Relaxed point defects in SiS (P21/c)

Each is one defect in a periodic cell, named by the atoms that it adds and removes. Nearby atoms may have rearranged, and its site needn't be the most stable one. Unless it was free, the lattice is the bulk crystal's, which may come from another functional.

One Si vacancy (S24Si23, charge -2), loosely relaxed in r2SCAN+rVV10:
47
Lattice="1.6199 7.8608 -6.4249 -7.0115 7.8608 -0.0422 5.3916 7.8608 6.4672" pbc="T T T"
Si 0.635 10.244 -4.954
Si 1.221 7.862 -4.907
Si -5.239 13.343 -4.693
S -0.76 6.969 -3.745
S -1.106 10.761 -3.701
S -1.127 14.685 -3.718
S 2.427 8.785 -2.949
S -4.194 8.977 -2.786
S -4.284 12.901 -2.761
S 2.715 12.719 -2.74
Si -0.224 2.957 -1.791
Si -0.217 14.732 -1.776
Si -0.209 18.72 -1.773
Si -0.249 6.876 -1.718
Si -0.25 10.748 -1.745
Si 1.03 16.718 -1.451
Si 1.026 4.916 -1.424
Si 1.028 8.793 -1.399
Si 1.012 12.725 -1.436
S -1.901 2.995 -0.461
S -2.023 6.874 -0.48
S -1.99 10.9 -0.476
S -1.938 14.841 -0.493
S -1.922 18.819 -0.481
S 5.31 14.954 -0.295
S -5.387 8.611 0.449
S 1.939 4.728 0.521
S 2.003 8.808 0.536
S 1.97 12.754 0.494
S 1.937 16.656 0.494
S 1.852 20.559 0.487
Si -1.027 6.638 1.409
Si -1.034 10.763 1.443
Si -1.042 14.877 1.468
Si -0.999 19.065 1.47
Si 0.173 4.517 1.745
Si 0.238 8.7 1.752
Si 0.231 12.821 1.765
Si 0.216 16.955 1.773
S -2.766 10.707 2.72
S 4.25 10.877 2.723
S -2.805 14.656 2.676
S 1.148 8.842 3.706
S 1.199 12.822 3.681
Si -1.848 14.793 4.608
Si -0.562 12.837 4.936
Si -0.571 16.714 4.913

One S vacancy (S23Si24, charge -2), loosely relaxed in r2SCAN+rVV10:
47
Lattice="1.6199 7.8608 -6.4249 -7.0115 7.8608 -0.0422 5.3916 7.8608 6.4672" pbc="T T T"
Si -4.517 16.62 -5.39
Si 0.809 7.074 -5.145
Si 0.903 10.518 -4.965
S -0.869 7.07 -3.735
S -0.924 10.613 -3.733
S -1.128 14.626 -3.743
S -4.22 12.858 -2.822
S 2.586 9.522 -2.673
S 2.734 13.061 -2.728
S -4.417 8.82 -2.562
Si -0.052 6.93 -1.755
Si -0.246 14.697 -1.775
Si -0.288 18.64 -1.759
Si -0.192 10.725 -1.726
Si 1.059 4.865 -1.493
Si 1.028 12.73 -1.452
Si 0.968 16.687 -1.365
Si 1.175 8.893 -1.319
S -1.848 7.066 -0.532
S -1.993 10.944 -0.514
S -1.992 14.842 -0.522
S -2.003 18.654 -0.465
S -1.877 3.228 -0.379
S 4.956 14.594 -0.448
S 1.998 4.817 0.448
S 1.93 20.533 0.421
S 1.933 12.707 0.504
S 1.796 16.603 0.63
S 2.017 8.757 0.668
Si -0.986 6.778 1.425
Si -1.071 10.745 1.422
Si -1.134 14.707 1.452
Si -1.116 18.733 1.503
Si 0.266 4.784 1.747
Si 0.179 12.742 1.745
Si 0.205 20.702 1.713
Si 0.234 8.776 1.831
Si 0.07 16.706 1.956
S -2.909 14.421 2.626
S -2.801 10.613 2.708
S 4.102 11.011 2.724
S 1.095 12.811 3.686
S 1.09 8.976 3.811
Si -2.026 14.703 4.577
Si 5.062 10.836 4.652
Si -0.664 12.785 4.933
Si -0.891 16.666 5.081

One S vacancy (S23Si24, charge -1, atomic moments summing to 0.4 μB), loosely relaxed in r2SCAN+rVV10:
47
Lattice="1.6199 7.8608 -6.4249 -7.0115 7.8608 -0.0422 5.3916 7.8608 6.4672" pbc="T T T"
Si 0.629 6.965 -5.068
Si 2.08 8.834 -5.129
Si 0.641 10.711 -5.058
S -1.066 6.972 -3.723
S -1.067 10.687 -3.722
S -1.092 14.688 -3.707
S 2.75 8.997 -2.881
S -4.25 12.843 -2.781
S 2.786 12.885 -2.743
S -4.409 8.889 -2.506
Si -0.15 6.908 -1.782
Si -0.167 10.757 -1.774
Si -0.213 18.654 -1.752
Si -0.199 14.736 -1.747
Si 1.021 4.871 -1.476
Si 1.158 8.833 -1.478
Si 1.061 12.753 -1.459
Si 1.066 16.705 -1.379
S -2.025 3.238 -0.493
S -1.881 7.071 -0.497
S -1.908 10.904 -0.496
S 4.942 14.617 -0.458
S -1.94 14.832 -0.489
S -1.946 18.617 -0.487
S 1.978 4.742 0.453
S 2.039 8.757 0.512
S 1.97 12.708 0.494
S 1.913 20.641 0.467
S 1.879 16.667 0.632
Si -0.972 6.851 1.443
Si -0.993 10.773 1.448
Si -1.077 14.731 1.481
Si -1.08 18.691 1.485
Si 0.247 4.836 1.738
Si 0.31 8.811 1.791
Si 0.232 12.769 1.762
Si 0.188 20.678 1.756
Si 0.145 16.711 1.96
S -2.733 10.675 2.717
S 4.14 10.91 2.704
S -2.862 14.547 2.663
S 1.138 12.852 3.708
S 1.192 8.918 3.772
Si -1.989 14.737 4.628
Si 5.043 10.83 4.654
Si -0.624 12.818 4.948
Si -0.859 16.705 5.178

One interstitial Si atom (S24Si25, charge +2), relaxed in r2SCAN+rVV10:
49
Lattice="1.6199 7.8608 -6.4249 -7.0115 7.8608 -0.0422 5.3916 7.8608 6.4672" pbc="T T T"
Si 0.578 10.782 -4.993
Si 1.812 8.796 -4.593
S -1.143 14.621 -3.757
S -1.177 6.899 -3.694
S -1.152 10.831 -3.714
S -4.228 12.774 -2.775
S 2.772 8.783 -2.683
S 2.824 12.656 -2.683
Si -0.244 2.974 -1.773
Si -0.233 6.878 -1.773
Si -0.218 10.825 -1.786
Si -0.263 18.691 -1.762
Si -0.246 14.751 -1.747
Si 1.013 16.725 -1.467
Si 1.066 4.91 -1.448
Si 1.024 8.846 -1.421
Si 1.07 12.789 -1.44
S -1.968 2.955 -0.494
S -1.974 10.934 -0.467
S -1.986 14.691 -0.502
S 5.032 14.779 -0.458
S -2.002 18.69 -0.51
S -1.968 6.719 -0.434
S -5.076 8.785 0.441
S 2.029 4.873 0.479
S 1.919 8.862 0.519
S 2.012 12.884 0.488
S 1.962 16.749 0.454
S 1.955 20.614 0.481
Si -2.707 8.831 1.007
Si -1.062 14.801 1.442
Si -1.074 18.685 1.437
Si -0.921 6.745 1.482
Si -0.932 10.964 1.459
Si 5.941 14.706 1.483
Si 0.237 16.749 1.728
Si 0.34 4.79 1.79
Si 0.164 8.857 1.759
Si 0.318 12.92 1.791
Si 0.224 20.622 1.757
S -2.763 10.953 2.65
S -2.793 14.771 2.71
S 4.213 10.81 2.762
S 1.11 8.806 3.681
S 1.195 12.771 3.737
S 1.187 16.716 3.671
Si -1.871 14.746 4.651
Si -0.572 16.714 4.884
Si -0.573 12.791 4.961

One interstitial Si atom (S24Si25, charge -2), loosely relaxed in r2SCAN+rVV10:
49
Lattice="1.6199 7.8608 -6.4249 -7.0115 7.8608 -0.0422 5.3916 7.8608 6.4672" pbc="T T T"
Si 0.329 10.643 -4.725
Si 1.65 8.654 -4.6
S -1.013 14.609 -3.71
S -1.486 10.622 -3.573
S -4.184 12.864 -2.898
S 2.714 8.857 -2.728
S 2.763 12.944 -2.561
Si -0.286 7.047 -1.845
Si -0.356 10.968 -1.783
Si -0.174 14.884 -1.754
Si -0.19 18.789 -1.762
Si 1.226 5.317 -1.471
Si 0.958 9.04 -1.521
Si 1.005 12.891 -1.383
Si 1.133 16.825 -1.446
Si 0.253 3.303 -0.833
S -1.969 18.807 -0.56
S -1.935 14.952 -0.541
S -1.878 6.887 -0.419
S -2.037 10.842 -0.425
S 4.988 14.804 -0.433
S -1.88 3.152 -0.325
S 2.298 5.738 0.301
S -5.589 8.144 0.302
S 1.903 8.991 0.414
S 2.108 16.461 0.445
S 1.898 20.342 0.445
S 1.921 12.578 0.538
Si -5.084 11.368 0.773
Si -0.982 18.483 1.311
Si -1.052 14.643 1.412
Si -0.843 6.625 1.471
Si -1.069 10.672 1.486
Si 5.809 14.587 1.538
Si 0.316 16.572 1.612
Si 0.163 20.509 1.724
Si 0.249 8.729 1.751
Si 0.181 12.675 1.774
Si 0.224 4.528 1.988
S 4.494 10 2.679
S -2.77 10.573 2.777
S -2.63 14.324 2.817
S 4.058 14.451 2.794
S 0.889 16.883 3.641
S 1.219 9.004 3.662
S 1.108 12.92 3.701
Si -1.178 17.167 4.264
Si -1.786 14.99 4.861
Si -0.622 12.938 4.973

One interstitial Si atom (S24Si25, charge +1, atomic moments summing to 0.3 μB), relaxed in r2SCAN+rVV10:
49
Lattice="1.6199 7.8608 -6.4249 -7.0115 7.8608 -0.0422 5.3916 7.8608 6.4672" pbc="T T T"
Si 0.535 10.738 -4.996
Si 1.738 8.771 -4.632
S -1.171 10.938 -3.693
S -1.065 14.662 -3.743
S -4.264 12.721 -2.78
S 2.75 8.749 -2.733
S 2.855 12.624 -2.694
Si -0.226 6.86 -1.787
Si -0.189 10.828 -1.786
Si -0.19 14.746 -1.74
Si -0.229 18.689 -1.749
Si 1.023 8.828 -1.453
Si 1.041 16.73 -1.455
Si 1.034 4.881 -1.443
Si 1.109 12.778 -1.435
S -1.948 14.672 -0.507
S 4.979 14.716 -0.485
S -1.995 18.624 -0.525
S -1.923 6.742 -0.412
S -1.898 10.914 -0.426
S -5.172 8.867 0.437
S 2.023 4.885 0.471
S 1.902 8.881 0.491
S 2.049 12.882 0.5
S 1.956 16.768 0.49
S 1.932 20.673 0.491
Si -2.512 8.857 1.049
Si -1.056 14.846 1.447
Si -1.09 18.709 1.433
Si -0.835 6.694 1.5
Si -0.827 11.012 1.493
Si 5.889 14.7 1.466
Si 0.129 8.851 1.733
Si 0.336 4.707 1.782
Si 0.339 12.994 1.797
Si 0.216 16.79 1.756
Si 0.19 20.643 1.751
S -2.695 10.919 2.655
S 4.175 10.859 2.731
S -2.815 14.738 2.681
S 4.173 14.747 2.775
S 1.108 8.796 3.663
S 1.124 16.674 3.71
S 1.195 12.795 3.753
Si -1.91 14.746 4.634
Si 5.1 10.82 4.674
Si -0.656 16.711 4.92
Si -0.586 12.818 4.964
S 3.374 10.804 5.962

One interstitial Si atom (S24Si25, charge -1, atomic moments summing to 0.5 μB), loosely relaxed in r2SCAN+rVV10:
49
Lattice="1.6199 7.8608 -6.4249 -7.0115 7.8608 -0.0422 5.3916 7.8608 6.4672" pbc="T T T"
Si 0.392 10.631 -4.711
Si 1.687 8.632 -4.573
S -1.056 14.616 -3.69
S -1.439 10.662 -3.606
S -4.179 12.822 -2.926
S 2.719 8.802 -2.683
S 2.777 12.855 -2.479
Si -0.31 7.028 -1.828
Si -0.363 10.956 -1.772
Si -0.257 18.788 -1.786
Si -0.18 14.878 -1.748
Si 1.258 5.327 -1.502
Si 0.952 9.016 -1.496
Si 1.112 16.826 -1.48
Si 0.993 12.884 -1.337
Si 0.353 3.254 -0.883
S -1.935 14.96 -0.534
S -2.002 18.795 -0.544
S -1.897 6.793 -0.411
S -2.049 10.78 -0.433
S 4.994 14.835 -0.448
S -1.746 3.091 -0.338
S 2.367 5.832 0.239
S -5.565 8.185 0.313
S 1.891 9.005 0.438
S 2.099 16.472 0.403
S 1.884 20.324 0.419
S 1.911 12.587 0.575
Si 1.903 3.743 0.807
Si -0.988 18.485 1.315
Si -1.057 14.659 1.417
Si -0.892 6.665 1.504
Si -1.107 10.683 1.494
Si 5.81 14.591 1.523
Si 0.328 16.578 1.596
Si 0.156 20.504 1.694
Si 0.229 8.753 1.763
Si 0.153 12.684 1.778
Si 0.182 4.597 2.086
S 4.524 10.028 2.729
S -2.844 10.573 2.742
S -2.679 14.354 2.785
S 4.068 14.45 2.797
S 0.955 16.858 3.612
S 1.217 8.983 3.66
S 1.071 12.894 3.704
Si -1.098 17.121 4.244
Si -1.811 14.972 4.799
Si -0.655 12.923 4.966

One interstitial S atom (S25Si24, charge +2), loosely relaxed in r2SCAN+rVV10:
49
Lattice="1.6199 7.8608 -6.4249 -7.0115 7.8608 -0.0422 5.3916 7.8608 6.4672" pbc="T T T"
S -3.451 12.776 -5.94
Si 0.557 10.814 -5.028
Si 1.647 8.749 -4.623
S -1.164 10.851 -3.736
S -1.135 14.481 -3.679
S -4.271 12.734 -2.779
S 2.827 12.796 -2.76
S 2.668 8.811 -2.748
Si -0.345 6.85 -1.801
Si -0.244 10.855 -1.793
Si -0.226 14.692 -1.759
Si -0.231 18.688 -1.756
Si 1.018 4.935 -1.466
Si 0.93 8.821 -1.475
Si 1.13 12.767 -1.454
Si 1.029 16.693 -1.498
S -2.05 6.781 -0.498
S -1.95 11.09 -0.522
S -1.952 14.75 -0.495
S 4.971 14.662 -0.51
S -1.991 18.584 -0.535
S -5.258 8.322 0.435
S 1.955 16.738 0.445
S 1.986 4.935 0.451
S 1.871 8.837 0.458
S 2.057 12.787 0.48
Si -1.087 6.818 1.416
S -3.762 9.261 1.392
Si -1.022 10.883 1.405
Si -1.021 14.722 1.438
Si -1.08 18.624 1.421
Si 5.804 14.645 1.476
Si 0.269 4.899 1.732
Si 0.147 8.826 1.737
Si 0.244 16.687 1.748
Si 0.332 12.777 1.761
Si 0.178 20.595 1.758
S 4.199 10.807 2.739
S -2.656 11.333 2.737
S 4.074 14.673 2.747
S -2.775 14.825 2.679
S 1.125 8.818 3.647
S 1.181 12.705 3.73
S 1.162 16.666 3.709
Si -1.9 14.714 4.637
Si 5.118 10.845 4.684
Si -0.63 16.701 4.878
Si -0.555 12.772 4.997
S 3.38 10.771 5.941

One interstitial S atom (S25Si24, charge -2), loosely relaxed in r2SCAN+rVV10:
49
Lattice="1.6199 7.8608 -6.4249 -7.0115 7.8608 -0.0422 5.3916 7.8608 6.4672" pbc="T T T"
Si 0.67 7.032 -4.963
Si 0.36 10.819 -4.761
Si 1.968 9.051 -4.669
Si -5.142 12.812 -4.686
S -1.149 14.867 -3.775
S -1.49 10.9 -3.653
S -4.17 12.761 -2.762
S 2.789 8.788 -2.67
S 2.795 12.763 -2.68
Si -0.258 6.892 -1.865
Si -0.356 10.804 -1.834
Si -0.237 14.724 -1.847
Si -0.249 18.64 -1.734
Si 1.107 5.062 -1.461
Si 0.984 8.882 -1.521
Si 1 12.748 -1.519
Si 1.038 16.663 -1.461
Si 0.024 2.953 -1.395
S -1.916 6.754 -0.508
S -2.027 10.773 -0.45
S -1.946 14.742 -0.529
S -1.897 2.924 -0.412
S 5.103 14.763 -0.447
S -1.947 18.668 -0.397
S 1.763 5.924 0.371
S -5.176 7.918 0.368
S 1.826 9.283 0.437
S 1.873 12.87 0.456
S 1.967 16.622 0.477
S 1.954 20.354 0.48
S 1.516 2.968 0.971
Si -0.949 6.748 1.441
Si -1.066 14.734 1.438
Si -1.111 10.775 1.496
Si -0.994 18.694 1.552
Si 0.33 4.719 1.745
Si 0.171 8.826 1.739
Si 0.174 12.75 1.762
Si 0.249 16.698 1.78
S -2.828 14.669 2.667
S 4.212 14.865 2.667
S -2.84 10.852 2.777
S 4.427 10.764 3.013
S 1.143 8.833 3.674
S 1.139 12.715 3.69
S 1.218 16.645 3.696
Si -1.863 14.715 4.593
Si -0.592 12.727 4.979
Si -0.502 16.561 4.99

One interstitial S atom (S25Si24, charge -1, atomic moments summing to 0.5 μB), loosely relaxed in r2SCAN+rVV10:
49
Lattice="1.6199 7.8608 -6.4249 -7.0115 7.8608 -0.0422 5.3916 7.8608 6.4672" pbc="T T T"
Si 0.661 7.063 -4.981
Si 0.333 10.822 -4.774
Si 2.034 9.076 -4.679
Si -5.144 12.84 -4.681
S -1.158 7.072 -3.796
S -1.136 14.819 -3.776
S -1.481 10.909 -3.651
S -4.177 12.763 -2.759
S 2.789 8.748 -2.674
S 2.796 12.74 -2.669
Si -0.252 6.902 -1.855
Si -0.349 10.813 -1.819
Si -0.237 14.731 -1.832
Si -0.258 18.647 -1.733
Si 1.102 5.06 -1.458
Si 0.987 8.891 -1.511
Si 1.002 12.76 -1.495
Si 1.038 16.675 -1.461
Si 0.001 2.957 -1.438
S -1.919 6.702 -0.513
S -2.024 10.719 -0.453
S -1.954 14.708 -0.531
S -1.907 2.928 -0.409
S 5.102 14.787 -0.45
S -1.955 18.655 -0.395
S 1.768 5.922 0.384
S -5.157 7.927 0.371
S 1.828 9.282 0.446
S 1.881 12.87 0.472
S 1.96 16.638 0.478
S 1.934 20.361 0.481
S 1.522 2.977 0.948
Si -0.963 6.734 1.425
Si -1.071 14.741 1.434
Si -1.116 10.762 1.497
Si -1.012 18.718 1.553
Si 0.384 4.709 1.746
Si 0.181 8.813 1.752
Si 0.174 12.749 1.768
Si 0.244 16.715 1.779
S -2.833 14.68 2.664
S -2.844 10.836 2.776
S 4.396 10.788 3.004
S 1.15 8.79 3.681
S 1.135 12.689 3.696
S 1.216 16.635 3.695
Si -1.864 14.725 4.584
Si -0.602 12.732 4.973
Si -0.501 16.571 4.984

Si in place of one S atom (S23Si25, charge -2), loosely relaxed in r2SCAN+rVV10:
48
Lattice="1.6199 7.8608 -6.4249 -7.0115 7.8608 -0.0422 5.3916 7.8608 6.4672" pbc="T T T"
Si 0.631 6.987 -4.968
Si 0.644 10.799 -4.956
Si -5.173 12.839 -4.712
Si 1.937 8.866 -4.627
S -1.142 10.785 -3.727
S -1.178 14.647 -3.706
S -4.146 8.977 -2.843
S -4.218 12.861 -2.772
S 2.737 12.929 -2.726
S 2.792 9.021 -2.627
Si -0.16 2.978 -1.791
Si -0.24 6.927 -1.827
Si -0.245 10.859 -1.778
Si -0.247 14.777 -1.765
Si -0.249 18.744 -1.793
Si 1.032 4.986 -1.488
Si 1.015 8.892 -1.466
Si -5.834 8.952 -1.471
Si 0.994 16.749 -1.472
Si 1.017 12.815 -1.433
S -1.876 2.959 -0.486
S -1.97 6.949 -0.526
S -1.988 10.97 -0.509
S -1.968 14.88 -0.479
S -1.968 18.816 -0.498
S 5.076 14.905 -0.426
Si -5.096 7.892 0.428
S 1.919 16.514 0.445
S 1.936 4.848 0.474
S 1.89 8.733 0.497
S 1.955 12.634 0.497
S 1.882 20.162 0.467
Si -1.081 6.911 1.425
Si -1.073 10.862 1.439
Si -1.034 18.726 1.447
Si -1.062 14.777 1.482
Si 0.198 4.956 1.747
Si 0.166 8.881 1.754
Si 0.218 12.817 1.767
Si 0.225 16.74 1.765
S -2.812 10.695 2.696
S 4.203 14.552 2.744
S 4.248 10.691 2.758
S -2.707 14.536 2.798
S 1.109 8.956 3.684
S 1.147 12.878 3.708
Si -1.722 14.9 4.837
Si -0.6 12.84 4.985

Si in place of one S atom (S23Si25, charge -1, atomic moments summing to 0.3 μB), loosely relaxed in r2SCAN+rVV10:
48
Lattice="1.6199 7.8608 -6.4249 -7.0115 7.8608 -0.0422 5.3916 7.8608 6.4672" pbc="T T T"
Si 0.607 10.788 -4.954
Si 0.62 6.96 -4.947
Si 1.948 8.871 -4.648
S -1.166 10.758 -3.718
S -1.163 14.631 -3.701
S -4.229 12.871 -2.769
S 2.756 12.921 -2.72
S 2.766 8.969 -2.633
Si -0.19 2.932 -1.781
Si -0.224 6.886 -1.784
Si -0.252 10.83 -1.777
Si -0.246 14.763 -1.763
Si -0.261 18.719 -1.785
Si 1.04 4.918 -1.46
Si 1.008 16.741 -1.46
Si -5.881 8.874 -1.449
Si 1.018 8.859 -1.437
Si 1.025 12.793 -1.444
S -1.915 2.991 -0.487
S -1.96 6.98 -0.51
S -1.988 10.939 -0.504
S -1.991 14.861 -0.506
S -1.982 18.808 -0.499
S 5.108 14.883 -0.434
S 1.949 4.759 0.495
Si -4.825 8.296 0.51
S 1.921 8.737 0.515
S 1.951 12.65 0.495
S 1.941 16.58 0.46
S 1.933 20.397 0.475
Si -1.059 6.888 1.438
Si -1.074 10.835 1.44
Si -1.069 14.768 1.438
Si -1.063 18.707 1.447
Si 0.214 16.728 1.74
Si 0.21 4.918 1.76
Si 0.189 8.864 1.765
Si 0.212 12.799 1.76
Si 0.219 20.666 1.759
S -2.814 10.707 2.7
S -2.788 14.601 2.711
S 4.22 10.72 2.761
S 4.232 14.62 2.757
S 1.182 16.802 3.625
S 1.121 8.969 3.698
S 1.135 12.883 3.701
Si -1.812 14.832 4.651
Si -0.607 12.819 4.971

S in place of one Si atom (S25Si23, charge +2), loosely relaxed in r2SCAN+rVV10:
48
Lattice="1.6199 7.8608 -6.4249 -7.0115 7.8608 -0.0422 5.3916 7.8608 6.4672" pbc="T T T"
Si 0.482 11.007 -5.007
S 1.717 8.843 -4.698
Si -5.07 12.721 -4.688
S -1.13 10.629 -3.723
S -1.123 14.597 -3.716
S 2.682 9.034 -2.858
S -4.236 8.95 -2.695
S -4.198 12.905 -2.749
S 2.823 12.862 -2.683
Si -0.227 2.981 -1.773
Si -0.231 6.86 -1.764
Si -0.209 14.758 -1.77
Si -0.212 18.663 -1.767
Si -0.245 10.854 -1.739
Si 1.079 4.916 -1.435
Si 0.963 8.859 -1.442
Si 1.067 12.798 -1.428
Si 1.074 16.708 -1.443
S -1.987 3.042 -0.505
S -1.959 6.935 -0.494
S -1.989 10.948 -0.497
S -1.95 14.882 -0.514
S -1.944 18.817 -0.491
S 5.058 14.944 -0.44
S 2.004 8.719 0.428
S 2.019 4.769 0.498
S -5.193 8.611 0.531
S 1.983 12.635 0.504
S 1.972 16.577 0.518
S 2.014 20.525 0.484
Si -1.02 6.89 1.443
Si -1.041 10.815 1.439
Si -1.053 14.738 1.436
Si -1.037 18.66 1.448
Si 5.868 14.551 1.452
Si 0.273 8.857 1.74
Si 0.336 4.965 1.794
Si 0.243 12.776 1.762
Si 0.245 16.689 1.797
S -2.761 10.684 2.722
S -2.799 14.607 2.698
S 4.241 10.757 2.762
S 4.217 14.668 2.751
S 1.182 8.942 3.689
S 1.17 12.901 3.7
Si -1.853 14.709 4.617
Si -0.644 16.697 4.938
Si -0.552 12.759 4.97

S in place of one Si atom (S25Si23, charge -2), loosely relaxed in r2SCAN+rVV10:
48
Lattice="1.6199 7.8608 -6.4249 -7.0115 7.8608 -0.0422 5.3916 7.8608 6.4672" pbc="T T T"
Si 0.749 7.06 -5.156
Si 0.563 10.693 -4.768
Si -5.106 12.872 -4.712
S 1.721 8.902 -4.624
S -0.901 6.736 -3.768
S -1.126 14.44 -3.769
S -1.257 10.668 -3.647
S -4.175 9.087 -2.901
S -4.161 13.066 -2.777
S 2.583 13.467 -2.796
S 2.494 10.411 -2.146
Si 0.025 6.989 -1.83
Si -0.192 14.603 -1.802
Si -0.267 18.656 -1.734
Si -0.034 2.852 -1.635
Si -0.442 10.789 -1.645
Si 1.08 12.571 -1.459
Si 0.946 16.648 -1.479
Si 1.128 4.92 -1.442
Si 1.128 9.067 -1.34
S -1.761 7.212 -0.628
S -1.957 14.999 -0.57
S 5.088 14.934 -0.548
S -1.786 3.108 -0.376
S -2.213 11.018 -0.43
S -1.936 18.996 -0.402
S -4.966 7.518 -0.026
S 1.901 16.332 0.422
S 1.851 20.044 0.442
S 1.958 4.605 0.53
S 1.939 12.516 0.531
S 1.91 8.561 0.617
Si -1.035 6.826 1.372
Si -1.167 10.792 1.441
Si -1.093 14.753 1.387
Si -0.993 18.755 1.508
Si 0.174 12.768 1.719
Si 0.216 16.726 1.704
Si 0.208 4.864 1.764
Si 0.149 8.829 1.78
S -2.825 14.422 2.617
S -2.848 10.51 2.77
S 4.376 10.489 2.906
S 1.118 12.984 3.645
S 1.023 9.235 3.705
Si -1.835 14.726 4.529
Si -0.593 12.767 4.943
Si -0.393 16.509 4.943

S in place of one Si atom (S25Si23, charge -4), loosely relaxed in r2SCAN+rVV10:
48
Lattice="1.6199 7.8608 -6.4249 -7.0115 7.8608 -0.0422 5.3916 7.8608 6.4672" pbc="T T T"
Si 0.846 6.989 -5.156
Si -5.101 12.78 -4.705
S 1.847 8.815 -4.63
Si 0.741 10.677 -4.644
S -0.857 6.798 -3.798
S -1.148 14.609 -3.801
S -1.145 10.66 -3.595
S -4.17 12.911 -2.763
S 2.65 13.462 -2.756
S 2.349 10.471 -2.183
Si 0.076 6.991 -1.854
Si -0.201 14.653 -1.833
Si -0.202 18.762 -1.705
Si 0.032 2.806 -1.566
Si -0.496 10.844 -1.521
Si 1.04 12.629 -1.479
Si 0.927 16.7 -1.49
Si 1.088 4.906 -1.449
Si 1.016 9.107 -1.309
S -1.755 7.096 -0.66
S -1.984 14.89 -0.602
S 5.146 14.88 -0.549
S -2.35 10.92 -0.417
S -1.927 18.891 -0.38
S -1.687 2.984 -0.274
S -5.061 7.247 -0.189
S 1.898 16.402 0.404
S 1.928 4.794 0.537
S 1.91 12.699 0.507
S 1.904 19.966 0.5
S 1.892 8.712 0.613
Si -1.025 6.869 1.353
Si -1.189 10.838 1.403
Si -1.127 14.747 1.375
Si -0.988 18.703 1.546
Si 0.14 12.779 1.725
Si 0.2 16.683 1.692
Si 0.185 4.93 1.798
Si 0.11 8.883 1.763
S -2.953 14.582 2.51
S -2.841 10.707 2.809
S 4.389 10.557 2.965
S 1.231 16.809 3.547
S 1.141 12.854 3.639
S 1.029 9.145 3.692
Si -1.892 14.692 4.383
Si -0.437 16.433 4.859
Si -0.525 12.891 5.023

S in place of one Si atom (S25Si23, charge +1, atomic moments summing to 0.3 μB), loosely relaxed in r2SCAN+rVV10:
48
Lattice="1.6199 7.8608 -6.4249 -7.0115 7.8608 -0.0422 5.3916 7.8608 6.4672" pbc="T T T"
Si 0.569 11.063 -5.006
S 1.565 8.838 -4.735
S -1.1 10.68 -3.74
S -1.108 14.652 -3.712
S 2.576 9.013 -2.901
S -4.246 8.935 -2.705
S -4.194 12.855 -2.748
S 2.823 12.86 -2.686
Si -0.234 2.984 -1.77
Si -0.238 6.853 -1.773
Si -0.25 10.864 -1.751
Si -0.198 14.762 -1.764
Si -0.198 18.657 -1.763
Si 1.082 4.916 -1.435
Si 0.922 8.86 -1.436
Si 1.071 12.798 -1.437
Si 1.089 16.706 -1.443
S -1.963 3.051 -0.486
S -1.96 6.923 -0.49
S -1.99 10.962 -0.497
S -1.936 14.882 -0.501
S -1.928 18.769 -0.485
S 5.086 14.892 -0.406
S 1.988 8.74 0.429
S 2.017 4.826 0.5
S -5.304 8.647 0.52
S 1.987 12.66 0.5
S 1.989 16.58 0.518
S 2.019 20.529 0.486
Si -1.006 6.954 1.438
Si -1.031 10.839 1.433
Si 5.951 14.489 1.497
Si -1.046 14.71 1.453
Si -1.022 18.595 1.459
Si 0.268 8.902 1.747
Si 0.323 5.048 1.792
Si 0.25 12.774 1.762
Si 0.246 16.643 1.788
Si 0.318 20.496 1.777
S -2.746 10.686 2.723
S -2.798 14.593 2.705
S 4.244 14.648 2.742
S 4.244 10.774 2.756
S 1.202 8.944 3.693
S 1.176 12.878 3.7
Si -1.855 14.696 4.63
Si -0.672 16.694 4.912
Si -0.546 12.755 4.978

S in place of one Si atom (S25Si23, charge -3, atomic moments summing to 0.3 μB), loosely relaxed in r2SCAN+rVV10:
48
Lattice="1.6199 7.8608 -6.4249 -7.0115 7.8608 -0.0422 5.3916 7.8608 6.4672" pbc="T T T"
Si 0.806 6.998 -5.153
Si 0.716 10.672 -4.676
Si -5.106 12.802 -4.703
S 1.823 8.819 -4.646
S -0.874 6.754 -3.783
S -1.156 14.524 -3.794
S -1.152 10.641 -3.618
S -4.163 9.027 -2.916
S -4.159 12.994 -2.769
S 2.614 13.463 -2.768
S 2.402 10.422 -2.191
Si 0.051 6.982 -1.837
Si -0.211 14.657 -1.83
Si -0.219 18.749 -1.711
Si 0.008 2.832 -1.596
Si -0.457 10.819 -1.573
Si 1.042 12.629 -1.468
Si 0.929 16.697 -1.485
Si 1.12 4.912 -1.439
Si 1.066 9.079 -1.318
S -1.769 7.152 -0.651
S -1.98 14.951 -0.589
S 5.115 14.901 -0.538
S -2.287 10.96 -0.424
S -1.938 18.965 -0.392
S -1.702 3.049 -0.297
S -5.02 7.309 -0.166
S 1.89 16.352 0.407
S 1.952 4.708 0.544
S 1.911 12.624 0.517
S 1.862 19.967 0.475
S 1.905 8.643 0.619
Si -1.039 6.85 1.359
Si -1.184 10.807 1.425
Si -1.125 14.755 1.383
Si -1.003 18.719 1.529
Si 0.142 12.773 1.724
Si 0.203 16.701 1.697
Si 0.196 4.909 1.785
Si 0.127 8.854 1.772
S -2.92 14.525 2.551
S -2.845 10.624 2.801
S 4.373 10.512 2.947
S 1.135 12.924 3.631
S 1.025 9.202 3.7
Si -1.885 14.724 4.44
Si -0.414 16.473 4.89
Si -0.539 12.888 5.001
